Relaxed structures from a DFT study of gaseous InCl2(SMe); name: dichloro(methanethiolato)indium

They can include metastable forms and fragments. An ion may have rearranged or come apart. Learned potentials proposed many of the starting structures.

The neutral form of InCl2(SMe) (1 C, 2 Cl, 3 H, 1 In and 1 S atoms, singlet), relaxed in ωB97X-D3(BJ):
8
pbc="F F F"
In -1.605 -0.528 -0.16
Cl -3.471 -1.82 -0.502
Cl -1.977 1.685 0.378
C 1.467 0.263 0.093
S 0.591 -1.279 -0.334
H 1.245 0.575 1.112
H 1.22 1.066 -0.598
H 2.53 0.038 0.012

The cation of InCl2(SMe) (1 C, 2 Cl, 3 H, 1 In and 1 S atoms, charge +1, doublet), relaxed in ωB97X-D3(BJ):
8
pbc="F F F"
In -1.864 -0.469 0.077
Cl -3.221 -2.229 -0.177
Cl -1.777 1.703 0.655
C 1.453 0.316 -0.091
S 0.53 -1.151 -0.496
H 1.416 0.448 0.998
H 0.982 1.193 -0.543
H 2.481 0.189 -0.423

The anion of InCl2(SMe) (1 C, 2 Cl, 3 H, 1 In and 1 S atoms, charge -1, doublet), relaxed in ωB97X-D3(BJ):
8
pbc="F F F"
In 0.216 0.042 -2.02
Cl -1.465 -1.721 -1.786
Cl -1.07 2.09 -1.644
C 0.357 -0.073 1.182
S 1.685 -0.183 -0.059
H -0.36 -0.886 1.053
H -0.169 0.88 1.101
H 0.807 -0.149 2.174

The neutral form of InCl(SMe) (1 C, 1 Cl, 3 H, 1 In and 1 S atoms, doublet), relaxed in ωB97X-D3(BJ):
7
pbc="F F F"
In -2.153 0.806 0.335
Cl -0.98 1.167 2.347
C 0.745 -0.402 -0.453
S -0.826 -0.235 -1.363
H 1.459 -0.838 -1.152
H 1.118 0.565 -0.12
H 0.637 -1.063 0.405

The cation of InCl(SMe) (1 C, 1 Cl, 3 H, 1 In and 1 S atoms, charge +1, singlet), relaxed in ωB97X-D3(BJ):
7
pbc="F F F"
In -1.711 0.874 0.401
Cl -2.928 2.704 0.162
C 1.051 -0.656 -0.194
S -0.512 -1.037 0.683
H 0.884 -0.483 -1.255
H 1.583 0.168 0.275
H 1.633 -1.569 -0.072

The anion of InCl(SMe) (1 C, 1 Cl, 3 H, 1 In and 1 S atoms, charge -1, singlet), relaxed in ωB97X-D3(BJ):
7
pbc="F F F"
In -2.426 0.996 0.26
Cl -0.699 1.655 2.022
C 0.749 -0.533 -0.397
S -0.903 -0.474 -1.152
H 1.498 -0.18 -1.11
H 0.784 0.096 0.493
H 0.996 -1.56 -0.116
